Relaxed surfaces of Ir2Mn (Cmcm)

Miller indices refer to the conventional cell with roughly a = 3.8 Å, b = 11.5 Å, c = 3.8 Å. A slab's termination, or an adsorbate's site, needn't be the most stable one. Unless it was free, the lattice is the bulk crystal's, which may come from another functional.

A (131) slab (20 Ir and 10 Mn atoms), relaxed in r2SCAN:
30
Lattice="5.3714 0 0 -1.4514 7.0262 0 0 0 23.1483" pbc="T T F"
Mn 1.856 2.627 7.132
Mn 0.487 5.034 7.113
Ir 0.543 0.329 7.232
Ir 3.27 0.331 7.219
Ir 4.517 2.666 7.243
Ir 3.2 4.965 7.241
Ir 1.921 1.134 9.399
Mn 4.608 1.124 9.377
Ir 0.549 3.444 9.386
Mn 3.224 3.463 9.395
Ir -0.832 5.79 9.359
Ir 1.849 5.823 9.359
Ir 3.308 1.933 11.57
Mn 0.619 1.952 11.588
Ir -0.755 4.31 11.597
Ir 1.917 4.255 11.552
Mn 0.543 6.613 11.561
Ir 3.225 6.632 11.578
Ir 0.692 0.405 13.749
Mn 3.377 0.415 13.771
Ir 4.684 2.742 13.789
Ir 1.994 2.774 13.789
Ir 0.613 5.121 13.762
Mn 3.309 5.102 13.753
Ir 2.07 1.21 15.916
Ir 4.715 1.207 15.93
Ir 3.333 3.6 15.907
Ir 2.016 5.899 15.905
Mn 0.674 3.53 16.036
Mn -0.694 5.938 16.017

A (152) slab (32 Ir and 16 Mn atoms), relaxed in r2SCAN:
48
Lattice="7.1745 0 0 0.1084 8.4233 0 0 0 25.0978" pbc="T T F"
Mn 3.312 1.333 7.26
Ir 0.709 0.387 7.534
Ir 5.423 8.019 7.74
Ir 2.9 7.26 7.928
Ir 0.34 6.371 8.166
Mn 4.94 5.513 8.268
Mn 2.324 4.672 8.503
Ir 6.925 3.873 8.817
Ir 4.326 3.024 9.029
Ir 1.783 2.203 9.185
Ir 6.388 1.355 9.366
Mn 3.843 0.477 9.725
Mn 1.376 8.042 9.935
Ir 5.962 7.199 10.16
Ir 3.375 6.345 10.396
Ir 0.847 5.478 10.641
Ir 5.457 4.669 10.863
Mn 2.871 3.814 11.08
Mn 0.277 2.972 11.285
Ir 4.879 2.132 11.495
Ir 2.299 1.288 11.734
Ir 6.928 0.462 11.962
Ir 4.48 8.014 12.226
Mn 1.891 7.166 12.448
Mn 6.479 6.335 12.65
Ir 3.889 5.488 12.872
Ir 1.333 4.616 13.136
Ir 5.962 3.789 13.364
Ir 3.382 2.946 13.603
Mn 0.81 2.105 13.812
Mn 5.39 1.264 14.018
Ir 2.804 0.409 14.235
Ir 0.348 8.023 14.457
Ir 4.995 7.156 14.702
Ir 2.407 6.302 14.938
Mn 6.993 5.459 15.163
Mn 4.418 4.601 15.372
Ir 1.873 3.723 15.731
Ir 6.478 2.875 15.913
Ir 3.935 2.054 16.068
Ir 1.336 1.204 16.281
Mn 5.937 0.406 16.594
Mn 3.429 7.988 16.83
Ir 0.855 7.13 16.932
Ir 5.469 6.241 17.17
Ir 2.947 5.482 17.358
Ir 0.377 4.691 17.563
Mn 4.949 3.744 17.838

A (241) slab (32 Ir and 16 Mn atoms), relaxed in r2SCAN:
48
Lattice="7.1745 0 0 3.1515 7.9601 0 0 0 25.6951" pbc="T T F"
Mn 3.831 2.268 7.236
Ir 6.459 3.155 7.536
Ir 1.822 3.988 7.799
Ir 4.345 4.745 7.954
Ir 6.947 5.605 8.18
Mn 9.486 6.491 8.35
Mn 4.928 7.327 8.553
Ir 4.335 0.148 8.821
Ir 6.914 1.059 9.109
Ir 2.259 1.856 9.314
Ir 4.898 2.702 9.553
Mn 7.464 3.578 9.869
Mn 2.859 4.419 10.115
Ir 5.444 5.26 10.334
Ir 8.006 6.091 10.604
Ir 3.374 6.942 10.785
Ir 5.948 7.792 10.993
Mn 5.396 0.671 11.226
Mn 0.805 1.492 11.531
Ir 3.385 2.324 11.73
Ir 5.942 3.172 12.024
Ir 8.496 4.024 12.269
Ir 3.891 4.866 12.485
Mn 6.472 5.7 12.737
Mn 9.073 6.561 12.959
Ir 4.478 7.395 13.21
Ir 3.897 0.277 13.426
Ir 6.451 1.129 13.671
Ir 1.834 1.977 13.965
Mn 4.413 2.81 14.164
Mn 6.996 3.63 14.469
Ir 2.422 4.469 14.702
Ir 4.996 5.319 14.91
Ir 7.538 6.171 15.091
Ir 2.926 7.001 15.361
Mn 5.511 7.843 15.58
Mn 4.928 0.724 15.826
Ir 7.495 1.6 16.142
Ir 2.959 2.446 16.381
Ir 5.479 3.243 16.586
Ir 8.058 4.153 16.874
Mn 3.441 4.935 17.142
Mn 6.058 5.77 17.345
Ir 8.597 6.657 17.515
Ir 4.025 7.517 17.742
Ir 3.396 0.314 17.896
Ir 5.933 1.146 18.159
Mn 1.387 2.033 18.459

A (172) slab (36 Ir and 18 Mn atoms), relaxed in r2SCAN:
54
Lattice="8.424 0 0 3.2403 8.3095 0 0 0 24.7786" pbc="T T F"
Mn 2.842 5.575 7.239
Ir 10.398 8.247 7.473
Ir 6.318 2.437 7.691
Ir 5.396 4.891 7.811
Ir 4.461 7.553 7.981
Mn 8.812 1.798 8.118
Mn 7.955 4.404 8.277
Ir 6.924 6.904 8.578
Ir 2.841 1.178 8.822
Ir 2.001 3.668 8.916
Ir 9.516 6.328 9.021
Mn 5.397 0.54 9.294
Mn 4.526 3.104 9.489
Ir 3.674 5.694 9.713
Ir 11.208 8.26 9.966
Ir 7.096 2.474 10.148
Ir 6.228 5.066 10.304
Mn 5.341 7.644 10.513
Mn 1.223 1.897 10.765
Ir 8.799 4.48 10.888
Ir 7.889 7.038 11.113
Ir 3.791 1.265 11.322
Ir 2.903 3.848 11.467
Mn 10.426 6.397 11.665
Mn 6.316 0.663 11.929
Ir 5.447 3.258 12.111
Ir 4.559 5.807 12.302
Ir 0.44 0.034 12.476
Ir 7.976 2.583 12.668
Mn 7.107 5.178 12.85
Mn 6.238 7.754 13.113
Ir 2.096 1.993 13.312
Ir 9.632 4.576 13.457
Ir 8.774 7.112 13.666
Ir 4.624 1.361 13.891
Mn 3.776 3.944 14.014
Mn 2.898 6.506 14.265
Ir 7.194 0.775 14.474
Ir 6.327 3.367 14.63
Ir 5.455 5.891 14.812
Ir 1.325 0.147 15.066
Mn 8.897 2.737 15.29
Mn 8.026 5.301 15.484
Ir 7.147 7.822 15.757
Ir 2.998 2.173 15.863
Ir 2.158 4.663 15.957
Ir 9.739 7.246 16.201
Mn 5.468 1.437 16.502
Mn 4.611 4.043 16.66
Ir 3.778 6.598 16.797
Ir 8.027 0.95 16.968
Ir 7.105 3.404 17.088
Ir 6.265 5.903 17.306
Mn 2.157 0.267 17.54

A (151) slab (48 Ir and 24 Mn atoms), relaxed in r2SCAN:
72
Lattice="5.3714 0 0 2.3237 17.686 0 0 0 24.8455" pbc="T T F"
Ir 4.323 12.596 7.312
Ir 7.008 12.626 7.317
Mn 4.49 5.965 7.801
Mn 5.617 14.807 7.755
Ir 1.788 6.184 7.866
Ir 2.922 14.808 7.883
Mn 3.102 8.364 8.29
Mn 4.254 17.122 8.31
Ir 5.78 8.28 8.375
Ir 6.972 17.024 8.429
Ir 4.428 10.526 8.844
Ir 1.703 10.564 8.91
Ir 0.548 1.647 8.976
Ir 3.263 1.636 8.96
Mn 1.861 3.929 9.356
Ir 4.536 3.887 9.485
Mn 3.004 12.803 9.563
Ir 5.674 12.81 9.599
Ir 3.164 6.163 10.05
Mn 5.838 6.22 10.096
Ir 4.317 15.051 10.141
Mn 6.992 15.066 10.159
Ir 1.785 8.49 10.635
Ir 4.452 8.517 10.653
Ir 2.939 17.326 10.696
Ir 5.626 17.353 10.697
Mn 5.771 10.747 11.237
Ir 3.093 10.778 11.249
Mn 4.61 1.898 11.257
Ir 1.925 1.952 11.253
Ir 0.564 4.177 11.796
Mn 3.246 4.177 11.829
Mn 4.395 13.037 11.895
Ir 7.081 13.022 11.869
Ir 4.534 6.424 12.359
Ir 1.866 6.463 12.412
Ir 5.685 15.299 12.433
Ir 3.016 15.337 12.487
Mn 3.156 8.725 12.95
Ir 5.841 8.74 12.977
Mn 4.305 17.585 13.017
Ir 6.987 17.585 13.049
Ir 3.301 2.123 13.592
Mn 0.617 2.177 13.589
Mn 1.78 11.014 13.608
Ir 4.457 10.983 13.596
Ir 1.924 4.408 14.148
Ir 4.611 4.436 14.15
Ir 3.099 13.244 14.193
Ir 5.766 13.272 14.21
Ir 3.233 6.711 14.705
Mn 5.93 6.696 14.686
Mn 7.084 15.541 14.749
Ir 4.386 15.598 14.795
Ir 1.876 8.951 15.247
Mn 4.546 8.958 15.283
Ir 0.69 0.188 15.361
Mn 3.366 0.146 15.489
Ir 1.964 2.439 15.886
Ir 4.679 2.429 15.87
Ir 5.847 11.198 15.935
Ir 3.123 11.235 16.001
Ir 5.95 4.737 16.417
Mn 3.296 4.639 16.535
Ir 7.141 13.481 16.471
Mn 4.448 13.397 16.555
Ir 4.629 6.953 16.962
Ir 5.762 15.577 16.98
Mn 3.06 15.796 17.044
Mn 1.933 6.954 17.09
Ir 5.914 9.135 17.528
Ir 3.227 9.165 17.534

A (111) slab (32 Ir and 16 Mn atoms), relaxed in r2SCAN:
48
Lattice="5.3714 0 0 2.6133 11.8241 0 0 0 24.7896" pbc="T T F"
Ir 1.969 3.47 7.302
Ir 4.638 3.472 7.276
Mn 0.634 1.38 8.01
Mn 1.979 7.31 8.042
Ir 3.349 1.366 8.172
Ir 4.675 7.219 8.251
Ir 6.012 5.142 8.802
Mn 3.313 5.086 8.884
Mn 4.6 11.021 8.857
Ir 7.256 11.068 8.985
Ir 6.005 8.926 9.633
Ir 3.294 8.908 9.682
Ir 4.706 2.948 9.832
Ir 2.007 2.959 9.831
Ir 0.696 0.751 10.678
Mn 3.377 0.773 10.713
Ir 2.006 6.665 10.653
Mn 4.678 6.685 10.691
Mn 6.066 4.507 11.522
Ir 4.685 10.436 11.516
Mn 7.368 10.425 11.525
Ir 3.361 4.527 11.561
Ir 2.067 2.323 12.414
Ir 4.765 2.363 12.425
Ir 3.365 8.242 12.364
Ir 6.062 8.282 12.376
Ir 4.768 6.078 13.229
Mn 0.762 0.18 13.264
Ir 3.444 0.169 13.273
Mn 2.063 6.098 13.268
Mn 3.451 3.92 14.098
Ir 6.123 3.94 14.137
Mn 4.752 9.832 14.076
Ir 7.434 9.854 14.112
Ir 6.122 7.646 14.958
Ir 3.424 7.657 14.957
Ir 4.835 1.697 15.108
Ir 2.124 1.679 15.157
Ir 3.486 11.361 15.804
Mn 4.816 5.519 15.906
Mn 6.143 11.408 15.932
Ir 2.117 5.463 15.988
Ir 3.455 3.386 16.538
Ir 4.78 9.239 16.618
Mn 0.779 3.295 16.748
Mn 2.124 9.225 16.78
Ir 3.491 7.133 17.514
Ir 6.161 7.135 17.488

A (110) slab (12 Ir and 6 Mn atoms), relaxed in r2SCAN:
18
Lattice="3.849 0 0 0 6.0547 0 0 0 24.4064" pbc="T T F"
Mn 2.887 1.523 7.232
Ir 0.962 3.384 7.844
Ir 2.887 5.157 8.428
Ir 0.962 0.898 8.904
Ir 2.887 2.754 9.514
Mn 0.962 4.586 10.129
Mn 2.887 0.354 10.736
Ir 0.962 2.163 11.291
Ir 2.887 3.99 11.918
Ir 0.962 5.801 12.489
Ir 2.887 1.573 13.116
Mn 0.962 3.383 13.67
Mn 2.887 5.205 14.278
Ir 0.962 0.982 14.892
Ir 2.887 2.839 15.502
Ir 0.962 4.634 15.979
Ir 2.887 0.352 16.562
Mn 0.962 2.213 17.174

A (010) slab (8 Ir and 4 Mn atoms, net moment 0.4 μB), relaxed in r2SCAN with the first 4 atoms held:
12
Lattice="3.7466 0 0 0 3.849 0 0 0 23.9539" pbc="T T F"
Ir 1.873 0.962 10.987
Ir 0 2.887 11.036
Mn 1.873 2.887 12.918
Ir 0 0.962 12.951
Mn 0 2.887 7.133
Ir 1.873 0.962 7.269
Mn 0 0.962 9.107
Ir 1.873 2.887 9.066
Ir 0 2.887 14.835
Mn 1.873 0.962 14.911
Ir 0 0.962 16.7
Ir 1.873 2.887 16.69

A (171) slab (32 Ir and 16 Mn atoms), relaxed in r2SCAN:
48
Lattice="5.3714 0 0 -1.5962 11.0202 0 0 0 25.0961" pbc="T T F"
Mn 1.731 9.176 7.241
Ir -0.971 9.39 7.33
Ir 3.17 4.769 7.744
Ir 0.476 4.787 7.755
Mn 1.942 0.454 8.081
Ir 4.62 0.349 8.161
Mn -0.906 6.922 8.468
Ir 1.786 6.859 8.582
Ir 0.542 2.525 9.028
Ir 3.273 2.498 8.973
Ir 0.403 9.021 9.484
Mn 3.077 9.062 9.546
Mn 1.85 4.622 10.007
Ir 4.52 4.659 10.034
Ir 0.624 0.203 10.425
Ir 3.29 0.227 10.445
Mn 0.474 6.797 10.923
Ir 3.162 6.778 10.915
Mn 4.61 2.348 11.352
Ir 1.931 2.37 11.375
Ir 1.769 8.929 11.814
Ir -0.905 8.956 11.866
Ir 0.55 4.49 12.317
Mn 3.236 4.502 12.346
Mn 1.991 0.076 12.75
Ir 4.677 0.088 12.779
Ir -0.836 6.643 13.23
Ir 1.861 6.669 13.282
Mn 0.616 2.231 13.744
Ir 3.295 2.208 13.721
Ir 0.468 8.82 14.181
Mn 3.157 8.802 14.173
Ir 1.937 4.351 14.651
Ir 4.603 4.376 14.671
Ir -0.889 10.939 15.062
Mn 1.78 10.977 15.089
Mn 0.553 6.537 15.551
Ir 3.227 6.577 15.612
Ir 1.954 2.08 16.123
Ir 4.684 2.053 16.068
Ir 1.845 8.739 16.515
Mn -0.835 8.676 16.628
Ir 0.606 4.23 16.935
Mn 3.284 4.125 17.015
Ir 3.154 10.812 17.341
Ir 0.46 10.829 17.353
Ir -0.77 6.208 17.766
Mn 1.899 6.423 17.856

A (151) slab (24 Ir and 12 Mn atoms, net moment 0.9 μB), relaxed in r2SCAN with the first 16 atoms held:
36
Lattice="5.3714 0 0 1.1619 8.843 0 0 0 24.2541" pbc="T T F"
Ir 1.779 8.481 10.065
Ir 4.465 8.513 10.102
Ir 1.924 1.936 10.682
Mn 4.609 1.914 10.656
Ir 5.916 4.177 11.233
Mn 3.23 4.199 11.259
Ir 4.537 6.443 11.813
Ir 1.851 6.475 11.85
Mn 3.158 8.719 12.404
Ir 5.844 8.741 12.43
Ir 3.303 2.14 12.981
Mn 0.617 2.162 13.007
Ir 1.924 4.405 13.561
Ir 4.609 4.438 13.598
Ir 3.23 6.703 14.178
Mn 5.916 6.681 14.152
Mn 4.489 5.954 7.231
Ir 1.796 6.15 7.3
Mn 3.114 8.337 7.692
Ir 5.792 8.242 7.809
Ir 0.555 1.683 8.393
Ir 3.267 1.655 8.369
Mn 1.854 3.941 8.806
Ir 4.526 3.905 8.917
Ir 3.158 6.172 9.493
Mn 5.83 6.205 9.542
Ir 0.718 0.126 14.685
Mn 3.386 0.144 14.724
Ir 1.979 2.417 15.38
Ir 4.695 2.39 15.358
Mn 3.309 4.615 15.939
Ir 5.969 4.71 15.854
Ir 4.635 6.962 16.408
Mn 1.93 6.952 16.535
Ir 2.067 0.335 16.956
Ir 4.755 0.309 16.955

A (010) slab (8 Ir and 4 Mn atoms), relaxed in r2SCAN:
12
Lattice="3.7466 0 0 0 3.849 0 0 0 23.9572" pbc="T T F"
Mn 1.873 0.962 7.081
Ir 0 2.887 7.257
Ir 0 0.962 9.044
Ir 1.873 2.887 9.097
Ir 1.873 0.962 11.029
Mn 0 2.887 11.032
Mn 0 0.962 12.925
Ir 1.873 2.887 12.928
Ir 1.873 0.962 14.86
Ir 0 2.887 14.913
Ir 0 0.962 16.701
Mn 1.873 2.887 16.875

A (001) slab (12 Ir and 6 Mn atoms), relaxed in r2SCAN:
18
Lattice="3.7466 0 0 -1.8733 5.7576 0 0 0 23.9425" pbc="T T F"
Mn 0 4.776 7.061
Ir 1.873 2.804 7.233
Ir 0 0.964 7.301
Mn 1.873 0.956 9.11
Ir 0 2.882 9.083
Ir 1.873 4.802 9.051
Ir 0 0.936 11.019
Ir 1.873 2.918 11.006
Mn 0 4.781 11.001
Mn 1.873 0.976 12.941
Ir 0 2.84 12.937
Ir 1.873 4.822 12.923
Mn 0 4.801 14.832
Ir 0 0.956 14.892
Ir 1.873 2.875 14.86
Ir 1.873 4.794 16.641
Ir 0 2.954 16.71
Mn 1.873 0.982 16.882

A (021) slab (16 Ir and 8 Mn atoms), relaxed in r2SCAN:
24
Lattice="3.7466 0 0 -1.8733 6.9257 0 0 0 26.6006" pbc="T T F"
Mn 0 4.006 7.236
Ir 0 6.705 7.829
Ir 1.873 2.45 8.332
Ir 1.873 5.064 8.723
Ir 0 0.798 9.262
Mn 0 3.431 9.863
Mn 0 6.109 10.388
Ir 1.873 1.86 10.91
Ir 1.873 4.537 11.429
Ir 0 0.243 11.976
Ir 0 2.901 12.528
Mn 0 5.583 13.05
Mn 1.873 1.343 13.551
Ir 1.873 4.024 14.073
Ir 1.873 6.682 14.625
Ir 0 2.389 15.171
Ir 0 5.065 15.691
Mn 1.873 0.816 16.213
Mn 1.873 3.494 16.737
Ir 1.873 6.127 17.338
Ir 0 1.862 17.878
Ir 0 4.475 18.268
Ir 1.873 0.221 18.772
Mn 1.873 2.92 19.364
